Relaxed crystal structures

CrSCl (I41md), relaxed in r2SCAN+rVV10:
{"group": "I4_1md", "cell": {"a": 4.788, "c": 10.419}, "sites": [["Cr", "4a", 0, 0, 0], ["S", "4a", 0, 0, 0.2178], ["Cl", "4a", 0, 0, 0.7627]]}

CrSCl (Pmn21), relaxed in r2SCAN+rVV10:
{"group": "Pmn2_1", "cell": {"a": 3.465, "b": 6, "c": 5.456}, "sites": [["Cr", "2a", 0, 0.7882, 0], ["S", "2a", 0, 0.1034, 0.2442], ["Cl", "2a", 0, 0.404, 0.7235]]}

CrPS (Pmn21), relaxed in r2SCAN+rVV10:
{"group": "Pmn2_1", "cell": {"a": 3.58, "b": 4.754, "c": 5.811}, "sites": [["Cr", "2a", 0, 0.7469, 0], ["S", "2a", 0, 0.9259, 0.3895], ["P", "2a", 0, 0.5652, 0.6129]]}

CrAsS (Pmn21), relaxed in r2SCAN+rVV10:
{"group": "Pmn2_1", "cell": {"a": 3.663, "b": 4.876, "c": 5.945}, "sites": [["Cr", "2a", 0, 0.765, 0], ["S", "2a", 0, 0.9304, 0.3829], ["As", "2a", 0, 0.5556, 0.6173]]}
